Relaxed structures from a DFT study of the bcc Mo(110) / 7 atomic planes of N-terminated rock-salt TiN(111) / fcc Cu(111) junction

They can include metastable forms and reference structures, such as a clean host or a free molecule. Learned potentials proposed many of the starting structures, and made any amorphous part.

The stack (Cu60Mo49N36Ti27), relaxed in r2SCAN under constraints:
172
Lattice="5.1481 0 0 -2.5345 13.3519 0 0 0 41" pbc="T T F"
Mo 3.734 0.668 6.5
Mo 0.907 2.003 6.5
Mo 3.227 3.338 6.5
Mo 0.4 4.673 6.5
Mo 2.721 6.008 6.5
Mo -0.107 7.344 6.5
Mo 2.214 8.679 6.5
Mo -0.614 10.014 6.5
Mo 1.707 11.349 6.5
Mo -1.121 12.684 6.5
Mo 0 0 8.75
Mo 2.321 1.335 8.75
Mo -0.507 2.67 8.75
Mo 1.814 4.006 8.75
Mo -1.014 5.341 8.75
Mo 1.307 6.676 8.75
Mo -1.521 8.011 8.75
Mo 0.8 9.346 8.75
Mo -2.028 10.682 8.75
Mo 0.293 12.017 8.75
Mo 3.713 0.674 11
Mo 0.895 2 11.005
Mo 3.226 3.327 11.002
Mo 0.409 4.661 10.996
Mo 2.734 5.997 10.994
Mo -0.094 7.338 10.989
Mo 2.226 8.678 10.979
Mo -0.609 10.022 10.98
Mo 1.694 11.368 10.981
Mo -1.143 12.702 10.987
Mo -0.927 5.339 13.231
Mo 1.403 6.669 13.226
Mo -1.447 8.007 13.236
Mo 0.809 9.351 13.217
Mo 3.066 10.696 13.196
Mo 0.208 12.024 13.226
Mo 5.068 0.009 13.258
Mo 2.278 1.348 13.277
Mo -0.497 2.69 13.272
Mo 1.869 4.016 13.252
Mo 3.573 0.702 15.541
Mo -1.484 12.584 15.539
Mo 0.924 2.164 15.555
Mo 3.432 3.625 15.56
Mo 0.818 5.095 15.558
Mo 3.397 6.579 15.58
Mo 0.862 8.079 15.585
Mo -1.64 9.602 15.576
Mo 1.038 11.109 15.571
N 1.836 0.682 16.824
N 4.359 2.156 16.841
N 1.742 3.633 16.846
N -0.848 5.089 16.849
N 1.722 6.546 16.843
N -0.82 8.031 16.829
N 1.815 9.513 16.813
N -0.706 11.023 16.797
N 1.898 12.545 16.802
Ti 0.098 0.652 18.082
Ti 2.64 2.152 18.099
Ti 0.056 3.608 18.105
Ti 2.638 5.094 18.104
Ti 0.053 6.579 18.097
Ti 2.647 8.033 18.086
Ti 0.113 9.531 18.067
Ti 2.69 11.032 18.06
Ti 0.122 12.505 18.063
N 0.967 11.027 19.249
N 3.507 0.646 19.267
N 0.925 2.132 19.276
N 3.494 3.614 19.287
N 0.916 5.095 19.292
N 3.495 6.576 19.283
N 0.934 8.059 19.27
N -1.622 9.542 19.261
N -1.599 12.511 19.253
Ti 1.757 0.645 20.504
Ti 4.374 2.152 20.513
Ti 1.793 3.581 20.519
Ti -0.83 5.094 20.519
Ti 1.797 6.607 20.517
Ti -0.766 8.039 20.509
Ti 1.776 9.549 20.5
Ti -0.741 11.06 20.496
Ti 1.839 12.491 20.497
N 0.078 0.642 21.726
N 2.637 2.136 21.734
N 0.06 3.602 21.743
N 2.651 5.097 21.744
N 0.066 6.589 21.738
N 2.647 8.055 21.733
N 0.1 9.549 21.723
N 2.67 11.038 21.716
N 0.101 12.501 21.721
Ti 3.491 0.643 22.958
Ti 0.932 5.097 22.969
Ti -1.629 9.548 22.957
Ti 0.92 2.126 23.123
Ti 3.501 3.611 23.128
Ti 3.51 6.581 23.126
Ti 0.943 8.065 23.12
Ti 0.946 11.03 23.111
Ti -1.621 12.512 23.11
N 1.813 0.642 24.038
N 1.77 3.636 24.034
N -0.753 5.098 24.046
N -0.789 8.095 24.029
N 1.839 9.553 24.035
N 1.804 12.537 24.022
N 4.334 2.09 24.063
N 1.77 6.549 24.063
N -0.784 10.998 24.052
Cu 3.517 0.781 25.741
Cu -1.605 9.681 25.741
Cu 1.04 0.742 25.829
Cu -0.378 2.901 25.814
Cu 2.18 3.069 25.843
Cu 0.955 5.231 25.751
Cu 3.626 5.194 25.836
Cu 2.208 7.351 25.815
Cu -0.381 7.521 25.839
Cu 1.066 9.645 25.827
Cu -0.353 11.801 25.808
Cu 2.206 11.971 25.835
Cu 2.242 1.527 27.829
Cu 4.809 1.465 27.821
Cu 0.903 3.74 27.825
Cu 3.517 3.72 27.845
Cu 2.248 5.917 27.825
Cu -0.319 5.98 27.832
Cu 0.956 8.172 27.843
Cu 3.49 8.191 27.822
Cu -0.313 10.367 27.819
Cu 2.268 10.429 27.827
Cu -1.605 12.62 27.841
Cu 0.929 12.641 27.819
Cu 2.204 0.021 29.877
Cu 4.775 0.009 29.874
Cu 0.924 2.241 29.87
Cu 3.507 2.236 29.877
Cu -0.358 4.473 29.879
Cu 2.214 4.46 29.877
Cu 0.946 6.689 29.878
Cu 3.512 6.693 29.871
Cu -0.347 8.911 29.875
Cu 2.23 8.924 29.878
Cu -1.615 11.138 29.876
Cu 0.951 11.143 29.868
Cu 0.907 0.752 31.907
Cu 3.481 0.752 31.907
Cu -0.373 2.978 31.907
Cu 2.201 2.978 31.907
Cu 0.92 5.203 31.907
Cu 3.494 5.203 31.907
Cu -0.36 7.428 31.907
Cu 2.214 7.428 31.907
Cu -1.641 9.654 31.907
Cu 0.933 9.654 31.907
Cu -0.347 11.879 31.907
Cu 2.227 11.879 31.907
Cu 2.194 1.493 33.946
Cu 4.768 1.493 33.946
Cu 0.913 3.718 33.946
Cu 3.487 3.718 33.946
Cu -0.367 5.943 33.946
Cu 2.207 5.943 33.946
Cu 0.926 8.169 33.946
Cu 3.5 8.169 33.946
Cu -0.354 10.394 33.946
Cu 2.22 10.394 33.946
Cu -1.635 12.619 33.946
Cu 0.939 12.619 33.946

The stack (Cu60Mo49N36Ti27), relaxed in r2SCAN under constraints:
172
Lattice="5.1481 0 0 -2.5345 13.3519 0 0 0 41" pbc="T T F"
Mo 3.734 0.668 6.5
Mo 0.907 2.003 6.5
Mo 3.227 3.338 6.5
Mo 0.4 4.673 6.5
Mo 2.721 6.008 6.5
Mo -0.107 7.344 6.5
Mo 2.214 8.679 6.5
Mo -0.614 10.014 6.5
Mo 1.707 11.349 6.5
Mo -1.121 12.684 6.5
Mo 0 0 8.75
Mo 2.321 1.335 8.75
Mo -0.507 2.67 8.75
Mo 1.814 4.006 8.75
Mo -1.014 5.341 8.75
Mo 1.307 6.676 8.75
Mo -1.521 8.011 8.75
Mo 0.8 9.346 8.75
Mo -2.028 10.682 8.75
Mo 0.293 12.017 8.75
Mo 3.742 0.675 11.004
Mo 0.925 2 11.003
Mo 3.251 3.325 10.993
Mo 0.418 4.653 10.982
Mo 2.722 5.996 10.98
Mo -0.118 7.341 10.979
Mo 2.201 8.683 10.984
Mo -0.627 10.023 10.993
Mo 1.696 11.362 10.995
Mo -1.124 12.697 11
Mo 1.901 3.998 13.24
Mo -0.944 5.328 13.206
Mo 1.327 6.666 13.201
Mo 3.576 8.013 13.234
Mo 0.709 9.353 13.229
Mo 3.027 10.685 13.227
Mo 0.223 12.012 13.241
Mo 2.343 1.32 13.278
Mo -0.438 2.66 13.268
Mo 2.583 13.334 13.265
Mo 0.994 1.916 15.545
Mo 3.501 3.383 15.539
Mo 3.644 0.454 15.557
Mo 0.931 4.855 15.556
Mo 3.603 6.343 15.577
Mo 1.117 7.87 15.581
Mo -1.405 9.377 15.585
Mo 1.188 10.87 15.564
Mo -1.407 12.343 15.561
N 0.199 0.458 16.844
N 2.72 1.929 16.831
N 0.113 3.41 16.811
N 2.689 4.924 16.797
N 0.165 6.441 16.805
N 2.803 7.93 16.823
N 0.273 9.419 16.839
N 2.853 10.883 16.847
N 0.274 12.339 16.848
Ti 1.904 0.459 18.104
Ti 4.444 1.954 18.09
Ti 1.88 3.454 18.068
Ti -0.689 4.926 18.061
Ti 1.881 6.428 18.063
Ti -0.653 7.927 18.08
Ti 1.944 9.386 18.094
Ti -0.634 10.872 18.1
Ti 1.952 12.358 18.105
N 1.032 4.934 19.25
N 3.616 0.477 19.281
N 1.034 1.963 19.272
N 3.603 3.449 19.256
N 3.619 6.419 19.257
N 1.063 7.903 19.265
N -1.496 9.386 19.278
N 1.086 10.868 19.29
N -1.488 12.348 19.289
Ti 0.166 0.459 20.517
Ti 2.782 1.964 20.507
Ti 0.164 3.471 20.499
Ti 2.74 4.902 20.495
Ti 0.222 6.412 20.498
Ti 2.765 7.921 20.506
Ti 0.202 9.353 20.515
Ti 2.832 10.866 20.518
Ti 0.213 12.381 20.52
N 1.902 0.473 21.737
N 4.46 1.967 21.73
N 1.901 3.461 21.722
N -0.669 4.924 21.716
N 1.9 6.413 21.721
N -0.648 7.906 21.73
N 1.935 9.372 21.735
N -0.65 10.864 21.743
N 1.943 12.359 21.745
Ti 1.045 1.966 22.96
Ti 3.63 6.414 22.955
Ti 1.069 10.863 22.967
Ti 3.615 0.483 23.127
Ti 3.623 3.449 23.112
Ti 1.055 4.932 23.111
Ti 1.059 7.896 23.118
Ti -1.509 9.38 23.125
Ti -1.5 12.349 23.129
N 2.723 1.969 24.042
N 0.199 3.426 24.025
N 2.785 4.964 24.049
N 0.161 6.41 24.037
N 2.79 7.866 24.029
N 2.754 10.863 24.048
N 0.234 12.323 24.036
N 0.203 0.518 24.061
N 0.23 9.411 24.057
Cu 1.04 1.853 25.743
Cu 3.628 6.305 25.739
Cu 3.515 1.887 25.828
Cu -0.189 4.011 25.836
Cu 2.373 4.183 25.812
Cu 0.953 6.336 25.824
Cu 2.398 8.461 25.838
Cu -0.187 8.634 25.818
Cu -1.605 10.786 25.834
Cu 1.068 10.756 25.75
Cu -0.163 12.913 25.844
Cu 2.399 13.083 25.82
Cu 2.312 1.105 27.83
Cu 4.894 1.168 27.822
Cu 1.09 3.344 27.821
Cu 3.624 3.363 27.842
Cu -0.249 5.555 27.826
Cu 2.333 5.618 27.819
Cu -1.471 7.794 27.823
Cu 1.063 7.811 27.843
Cu 2.339 10.003 27.831
Cu -0.228 10.068 27.825
Cu 1.117 12.245 27.827
Cu -1.498 12.263 27.846
Cu 1.047 0.396 29.878
Cu 3.63 0.392 29.87
Cu -0.221 2.624 29.875
Cu 2.35 2.611 29.878
Cu 1.069 4.842 29.868
Cu 3.634 4.846 29.876
Cu -0.211 7.06 29.878
Cu 2.366 7.073 29.875
Cu -1.492 9.292 29.871
Cu 1.073 9.295 29.878
Cu -0.195 11.524 29.877
Cu 2.377 11.511 29.88
Cu 1.072 1.88 31.908
Cu 3.647 1.88 31.908
Cu -0.208 4.105 31.908
Cu 2.366 4.105 31.908
Cu 1.086 6.33 31.908
Cu 3.66 6.33 31.908
Cu -0.195 8.556 31.908
Cu 2.379 8.556 31.908
Cu -1.475 10.781 31.908
Cu 1.099 10.781 31.908
Cu -0.182 13.006 31.908
Cu 2.393 13.006 31.908
Cu -0.214 1.14 33.947
Cu 2.36 1.14 33.947
Cu 1.08 3.365 33.947
Cu 3.654 3.365 33.947
Cu -0.201 5.59 33.947
Cu 2.373 5.59 33.947
Cu -1.481 7.816 33.947
Cu 1.093 7.816 33.947
Cu -0.188 10.041 33.947
Cu 2.386 10.041 33.947
Cu -1.468 12.266 33.947
Cu 1.106 12.266 33.947

The stack (Cu60Mo49N36Ti27), relaxed in r2SCAN under constraints:
172
Lattice="5.1481 0 0 -2.5345 13.3519 0 0 0 41" pbc="T T F"
Mo 3.734 0.668 6.5
Mo 0.907 2.003 6.5
Mo 3.227 3.338 6.5
Mo 0.4 4.673 6.5
Mo 2.721 6.008 6.5
Mo -0.107 7.344 6.5
Mo 2.214 8.679 6.5
Mo -0.614 10.014 6.5
Mo 1.707 11.349 6.5
Mo -1.121 12.684 6.5
Mo 0 0 8.75
Mo 2.321 1.335 8.75
Mo -0.507 2.67 8.75
Mo 1.814 4.006 8.75
Mo -1.014 5.341 8.75
Mo 1.307 6.676 8.75
Mo -1.521 8.011 8.75
Mo 0.8 9.346 8.75
Mo -2.028 10.682 8.75
Mo 0.293 12.017 8.75
Mo 3.722 0.686 10.981
Mo 0.885 2.02 10.986
Mo 3.207 3.344 11
Mo 0.388 4.671 11.005
Mo 2.72 5.999 11.001
Mo -0.098 7.332 10.996
Mo 2.226 8.67 10.994
Mo -0.601 10.01 10.988
Mo 1.719 11.349 10.979
Mo -1.116 12.694 10.98
Mo 5.093 0.013 13.196
Mo 2.237 1.342 13.226
Mo -1.435 8.009 13.229
Mo 0.895 9.339 13.226
Mo -1.958 10.677 13.235
Mo 0.299 12.021 13.214
Mo 4.563 2.679 13.256
Mo 1.772 4.018 13.274
Mo -1.005 5.358 13.271
Mo 1.362 6.686 13.25
Mo 0.545 1.905 15.536
Mo 3.07 3.373 15.542
Mo 3.071 0.429 15.566
Mo 0.422 4.835 15.55
Mo 2.927 6.299 15.555
Mo 0.315 7.767 15.561
Mo 2.895 9.252 15.576
Mo 0.36 10.752 15.581
Mo -2.14 12.276 15.578
N 1.33 0.347 16.794
N 3.931 1.862 16.801
N 1.328 3.355 16.821
N 3.857 4.833 16.836
N 1.241 6.301 16.844
N -1.355 7.76 16.846
N 1.224 9.222 16.84
N -1.319 10.7 16.827
N 1.309 12.186 16.809
Ti 4.728 0.342 18.054
Ti 2.161 1.834 18.059
Ti -0.417 3.324 18.075
Ti 2.146 4.814 18.093
Ti -0.441 6.292 18.102
Ti 2.124 7.765 18.1
Ti -0.443 9.239 18.09
Ti 2.152 10.717 18.08
Ti -0.399 12.203 18.062
N 3 0.346 19.248
N 0.434 1.833 19.25
N 3.004 3.32 19.26
N 0.422 4.802 19.275
N 2.992 6.287 19.285
N 0.414 7.769 19.287
N 2.993 9.248 19.28
N 0.433 10.732 19.268
N -2.125 12.215 19.255
Ti 1.275 0.355 20.494
Ti 3.858 1.838 20.495
Ti 1.285 3.318 20.503
Ti 3.853 4.798 20.511
Ti 1.276 6.281 20.516
Ti -1.301 7.765 20.517
Ti 1.276 9.253 20.514
Ti -1.283 10.74 20.506
Ti 1.305 12.223 20.5
N 4.708 0.347 21.719
N 2.135 1.832 21.719
N -0.431 3.317 21.726
N 2.142 4.795 21.736
N -0.441 6.285 21.742
N 2.141 7.772 21.743
N -0.429 9.249 21.74
N 2.147 10.738 21.731
N -0.41 12.222 21.723
Ti 2.98 0.347 23.035
Ti 0.417 1.833 23.041
Ti 0.417 4.794 23.044
Ti 3.009 9.251 23.049
Ti -2.131 12.226 23.046
Ti 2.987 3.319 23.051
Ti 3.004 6.284 23.06
Ti 0.429 7.774 23.062
Ti 0.447 10.739 23.052
N 3.85 1.83 23.954
N 1.281 6.28 23.963
N -1.277 10.74 23.958
N 1.274 0.351 24.095
N 1.276 3.316 24.11
N 3.857 4.797 24.104
N -1.291 7.771 24.118
N 1.292 9.256 24.106
N 1.303 12.225 24.107
Cu 1.274 1.876 25.703
Cu 0.015 4.11 25.711
Cu 2.603 4.084 25.707
Cu 3.863 6.327 25.714
Cu 0.041 8.537 25.714
Cu 2.602 8.561 25.715
Cu 1.301 10.776 25.709
Cu 0.042 13.013 25.706
Cu 2.629 12.986 25.704
Cu 3.865 1.864 25.849
Cu 1.304 6.315 25.857
Cu -1.257 10.767 25.853
Cu 1.285 0.388 27.737
Cu 3.872 4.839 27.742
Cu 1.311 9.291 27.743
Cu 3.863 0.371 27.781
Cu 0.01 2.62 27.782
Cu 2.564 2.612 27.78
Cu 1.302 4.82 27.784
Cu 0.004 7.064 27.786
Cu 2.597 7.072 27.787
Cu -1.259 9.274 27.785
Cu 0.037 11.524 27.783
Cu 2.591 11.515 27.782
Cu -0.006 1.12 29.814
Cu 2.56 1.119 29.814
Cu 1.282 3.346 29.827
Cu 3.856 3.351 29.815
Cu -0.001 5.569 29.816
Cu 2.581 5.571 29.816
Cu -1.278 7.798 29.829
Cu 1.296 7.803 29.817
Cu 0.02 10.023 29.816
Cu 2.586 10.022 29.816
Cu 1.309 12.249 29.828
Cu -1.265 12.254 29.815
Cu 1.266 1.857 31.851
Cu 3.84 1.857 31.851
Cu -0.015 4.082 31.851
Cu 2.559 4.082 31.851
Cu 1.279 6.307 31.851
Cu 3.853 6.307 31.851
Cu -0.002 8.533 31.851
Cu 2.572 8.533 31.851
Cu -1.282 10.758 31.851
Cu 1.292 10.758 31.851
Cu 0.012 12.983 31.851
Cu 2.586 12.983 31.851
Cu 1.259 0.372 33.89
Cu 3.833 0.372 33.89
Cu -0.022 2.597 33.89
Cu 2.552 2.597 33.89
Cu 1.272 4.822 33.89
Cu 3.846 4.822 33.89
Cu -0.009 7.048 33.89
Cu 2.565 7.048 33.89
Cu -1.289 9.273 33.89
Cu 1.285 9.273 33.89
Cu 0.004 11.498 33.89
Cu 2.579 11.498 33.89

The stack (Cu60Mo49N36Ti27), relaxed in r2SCAN under constraints:
172
Lattice="5.1481 0 0 -2.5345 13.3519 0 0 0 41" pbc="T T F"
Mo 3.734 0.668 6.5
Mo 0.907 2.003 6.5
Mo 3.227 3.338 6.5
Mo 0.4 4.673 6.5
Mo 2.721 6.008 6.5
Mo -0.107 7.344 6.5
Mo 2.214 8.679 6.5
Mo -0.614 10.014 6.5
Mo 1.707 11.349 6.5
Mo -1.121 12.684 6.5
Mo 0 0 8.75
Mo 2.321 1.335 8.75
Mo -0.507 2.67 8.75
Mo 1.814 4.006 8.75
Mo -1.014 5.341 8.75
Mo 1.307 6.676 8.75
Mo -1.521 8.011 8.75
Mo 0.8 9.346 8.75
Mo -2.028 10.682 8.75
Mo 0.293 12.017 8.75
Mo 3.728 0.659 11.004
Mo 0.912 1.991 10.998
Mo 3.24 3.325 10.994
Mo 0.413 4.666 10.993
Mo 2.734 6.004 10.982
Mo -0.097 7.347 10.978
Mo 2.208 8.693 10.981
Mo -0.634 10.034 10.983
Mo 1.684 11.359 10.994
Mo -1.137 12.685 11.004
Mo -0.431 2.673 13.238
Mo 1.909 4.001 13.225
Mo -0.925 5.334 13.232
Mo 1.346 6.677 13.232
Mo 3.594 8.023 13.196
Mo 0.724 9.357 13.212
Mo 3.034 10.69 13.246
Mo 5.136 0.018 13.275
Mo 2.358 1.351 13.263
Mo 0.232 12.027 13.272
Mo -1.087 9.856 15.548
Mo 1.467 11.329 15.535
Mo 3.861 0.9 15.559
Mo 1.229 2.369 15.554
Mo 3.792 3.843 15.572
Mo 1.244 5.34 15.586
Mo -1.273 6.849 15.575
Mo 1.396 8.375 15.582
Mo -1.178 12.794 15.552
N 2.159 0.909 16.843
N -0.441 2.367 16.848
N 2.119 3.821 16.846
N -0.435 5.3 16.835
N 2.194 6.779 16.821
N -0.331 8.275 16.802
N 2.297 9.803 16.796
N -0.281 11.301 16.815
N 2.246 12.779 16.836
Ti 0.463 0.881 18.102
Ti 3.043 2.366 18.105
Ti 0.45 3.852 18.101
Ti 3.039 5.303 18.09
Ti 0.505 6.797 18.074
Ti 3.086 8.298 18.062
Ti 0.521 9.771 18.061
Ti -2.032 11.268 18.075
Ti 0.513 12.771 18.091
N 3.898 0.883 19.283
N 1.318 2.365 19.292
N 3.894 3.845 19.286
N 1.33 5.328 19.275
N -1.229 6.81 19.266
N 1.364 8.294 19.251
N -1.2 9.779 19.25
N 1.376 11.266 19.262
N -1.205 12.752 19.27
Ti 2.197 0.849 20.517
Ti -0.429 2.361 20.519
Ti 2.195 3.875 20.518
Ti -0.369 5.306 20.512
Ti 2.171 6.817 20.503
Ti -0.344 8.33 20.496
Ti 2.24 9.76 20.495
Ti -0.376 11.265 20.5
Ti 2.242 12.774 20.509
N 0.463 0.87 21.74
N 3.053 2.364 21.744
N 0.465 3.857 21.741
N 3.045 5.324 21.736
N 0.498 6.817 21.726
N 3.067 8.307 21.718
N 0.501 9.771 21.719
N -2.054 11.262 21.723
N 0.505 12.756 21.73
Ti 1.332 2.366 22.966
Ti -1.228 6.818 22.956
Ti 1.358 11.265 22.953
Ti 3.902 0.881 23.128
Ti 3.912 3.85 23.128
Ti 1.344 5.335 23.124
Ti 1.349 8.301 23.112
Ti -1.219 9.783 23.11
Ti -1.213 12.747 23.12
N 2.168 0.904 24.036
N -0.393 5.364 24.034
N 2.242 6.822 24.047
N -0.382 8.27 24.04
N 2.201 9.807 24.025
N -0.317 11.264 24.045
N 2.203 12.712 24.049
N -0.349 2.365 24.056
N 2.172 3.818 24.052
Cu 1.282 2.431 25.745
Cu -1.278 6.881 25.736
Cu 1.31 11.334 25.733
Cu 5.108 0.104 25.823
Cu 2.52 0.281 25.839
Cu 3.961 2.409 25.826
Cu 2.546 4.555 25.826
Cu -0.041 4.732 25.837
Cu 1.401 6.861 25.819
Cu -0.015 9.005 25.818
Cu 2.546 9.183 25.831
Cu -1.159 11.31 25.817
Cu 0.037 1.654 27.826
Cu 2.592 1.721 27.83
Cu 1.268 3.905 27.831
Cu 3.88 3.906 27.847
Cu 2.624 6.107 27.823
Cu 0.032 6.173 27.826
Cu -1.292 8.356 27.826
Cu 1.319 8.357 27.843
Cu 0.064 10.557 27.82
Cu 2.619 10.622 27.824
Cu -1.242 12.805 27.845
Cu 1.296 12.804 27.828
Cu -0.011 0.191 29.88
Cu 2.566 0.202 29.881
Cu 1.288 2.422 29.881
Cu 3.869 2.42 29.882
Cu 2.577 4.644 29.88
Cu 0.005 4.655 29.882
Cu -1.273 6.873 29.879
Cu 1.308 6.872 29.88
Cu 0.016 9.094 29.878
Cu 2.593 9.104 29.88
Cu -1.253 11.32 29.879
Cu 1.314 11.322 29.879
Cu 1.269 0.935 31.912
Cu 3.843 0.935 31.912
Cu -0.011 3.16 31.912
Cu 2.563 3.16 31.912
Cu 1.282 5.385 31.912
Cu 3.856 5.385 31.912
Cu 0.002 7.611 31.912
Cu 2.576 7.611 31.912
Cu -1.279 9.836 31.912
Cu 1.295 9.836 31.912
Cu 0.015 12.061 31.912
Cu 2.589 12.061 31.912
Cu -0.018 1.675 33.951
Cu 2.556 1.675 33.951
Cu 1.275 3.9 33.951
Cu 3.849 3.9 33.951
Cu -0.005 6.125 33.951
Cu 2.569 6.125 33.951
Cu -1.286 8.351 33.951
Cu 1.288 8.351 33.951
Cu 0.008 10.576 33.951
Cu 2.582 10.576 33.951
Cu -1.273 12.801 33.951
Cu 1.302 12.801 33.951

The stack (Cu60Mo49N36Ti27), relaxed in r2SCAN under constraints:
172
Lattice="5.1481 0 0 -2.5345 13.3519 0 0 0 41" pbc="T T F"
Mo 3.734 0.668 6.5
Mo 0.907 2.003 6.5
Mo 3.227 3.338 6.5
Mo 0.4 4.673 6.5
Mo 2.721 6.008 6.5
Mo -0.107 7.344 6.5
Mo 2.214 8.679 6.5
Mo -0.614 10.014 6.5
Mo 1.707 11.349 6.5
Mo -1.121 12.684 6.5
Mo 0 0 8.75
Mo 2.321 1.335 8.75
Mo -0.507 2.67 8.75
Mo 1.814 4.006 8.75
Mo -1.014 5.341 8.75
Mo 1.307 6.676 8.75
Mo -1.521 8.011 8.75
Mo 0.8 9.346 8.75
Mo -2.028 10.682 8.75
Mo 0.293 12.017 8.75
Mo 3.742 0.674 10.98
Mo 0.899 2.019 10.981
Mo 3.207 3.357 10.984
Mo 0.378 4.682 10.997
Mo 2.706 6.008 11.005
Mo -0.11 7.335 11.002
Mo 2.221 8.667 10.997
Mo -0.602 10.003 10.994
Mo 1.719 11.343 10.99
Mo -1.108 12.682 10.98
Mo 0.023 0.001 13.224
Mo 2.276 1.348 13.194
Mo 4.561 2.678 13.219
Mo 1.731 4.013 13.25
Mo 0.88 9.346 13.232
Mo -1.932 10.674 13.225
Mo 0.372 12.011 13.233
Mo 4.082 5.351 13.272
Mo 1.304 6.693 13.273
Mo -1.475 8.023 13.256
Mo 2.809 3.209 15.54
Mo 0.199 4.678 15.539
Mo 2.702 6.142 15.549
Mo 2.637 0.214 15.576
Mo 0.163 1.73 15.574
Mo 0.056 7.603 15.554
Mo 2.582 9.071 15.558
Mo 0.005 10.55 15.573
Mo 2.611 12.048 15.583
N 0.945 0.133 16.813
N 3.578 1.639 16.795
N 1.046 3.158 16.797
N 3.601 4.656 16.817
N 0.982 6.135 16.834
N 3.511 7.607 16.843
N 0.911 9.066 16.846
N -1.665 10.526 16.842
N 0.933 12.001 16.83
Ti 4.393 0.15 18.066
Ti 1.839 1.642 18.054
Ti 4.422 3.132 18.057
Ti 1.849 4.622 18.07
Ti -0.736 6.115 18.09
Ti 1.824 7.594 18.101
Ti -0.759 9.068 18.101
Ti 1.817 10.543 18.092
Ti -0.739 12.017 18.082
N 0.111 1.647 19.248
N 2.696 3.133 19.249
N 2.668 0.164 19.258
N 0.12 4.62 19.258
N 2.686 6.103 19.271
N 0.108 7.587 19.283
N 2.676 9.071 19.287
N 0.106 10.549 19.282
N 2.693 12.033 19.27
Ti 0.948 0.172 20.501
Ti 3.537 1.658 20.494
Ti 0.972 3.138 20.494
Ti 3.546 4.62 20.5
Ti 0.969 6.102 20.51
Ti 3.541 7.581 20.515
Ti 0.96 9.065 20.517
Ti -1.61 10.555 20.515
Ti 0.977 12.038 20.507
N 4.384 0.172 21.725
N 1.821 1.649 21.719
N 4.397 3.132 21.719
N 1.831 4.618 21.724
N -0.743 6.097 21.733
N 1.822 7.584 21.74
N -0.745 9.073 21.744
N 1.833 10.55 21.741
N -0.74 12.037 21.733
Ti 2.666 0.175 23.04
Ti 0.094 1.648 23.04
Ti 2.68 3.133 23.041
Ti 0.101 4.62 23.043
Ti 2.679 6.094 23.046
Ti 0.118 7.583 23.06
Ti 2.691 9.074 23.056
Ti 0.123 10.551 23.053
Ti 2.709 12.039 23.054
N 0.964 3.132 23.953
N 3.543 7.58 23.962
N 0.984 12.041 23.959
N 0.953 0.173 24.099
N 3.533 1.652 24.106
N 3.54 4.615 24.099
N 0.969 6.096 24.115
N 0.973 9.069 24.109
N -1.596 10.555 24.118
Cu 2.267 0.894 25.702
Cu 4.845 0.921 25.702
Cu 3.535 3.139 25.699
Cu -0.293 5.344 25.704
Cu 2.283 5.371 25.706
Cu 0.975 7.589 25.71
Cu -0.277 9.82 25.711
Cu 2.293 9.797 25.713
Cu -1.586 12.039 25.706
Cu 0.976 3.132 25.846
Cu 3.564 7.582 25.854
Cu 1.003 12.035 25.851
Cu 0.976 0.17 27.742
Cu 3.563 4.619 27.742
Cu 1.002 9.07 27.748
Cu 3.554 0.182 27.783
Cu -0.319 2.392 27.781
Cu 2.276 2.387 27.781
Cu 0.993 4.63 27.783
Cu -0.285 6.835 27.785
Cu 2.269 6.841 27.787
Cu -1.568 9.081 27.787
Cu -0.292 11.293 27.786
Cu 2.302 11.288 27.786
Cu 2.251 0.904 29.821
Cu 4.832 0.903 29.822
Cu 0.973 3.129 29.824
Cu 3.547 3.133 29.822
Cu -0.31 5.352 29.822
Cu 2.271 5.352 29.823
Cu 0.986 7.583 29.824
Cu 3.56 7.58 29.826
Cu -0.29 9.804 29.825
Cu 2.277 9.805 29.824
Cu -1.574 12.035 29.823
Cu 0.999 12.033 29.826
Cu 0.957 1.639 31.855
Cu 3.531 1.639 31.855
Cu -0.324 3.864 31.855
Cu 2.25 3.864 31.855
Cu 0.97 6.089 31.855
Cu 3.544 6.089 31.855
Cu -0.311 8.315 31.855
Cu 2.264 8.315 31.855
Cu -1.591 10.54 31.855
Cu 0.983 10.54 31.855
Cu -0.297 12.765 31.855
Cu 2.277 12.765 31.855
Cu 0.95 0.154 33.894
Cu 3.524 0.154 33.894
Cu -0.331 2.379 33.894
Cu 2.243 2.379 33.894
Cu 0.963 4.604 33.894
Cu 3.537 4.604 33.894
Cu -0.318 6.83 33.894
Cu 2.256 6.83 33.894
Cu -1.598 9.055 33.894
Cu 0.976 9.055 33.894
Cu -0.304 11.28 33.894
Cu 2.27 11.28 33.894
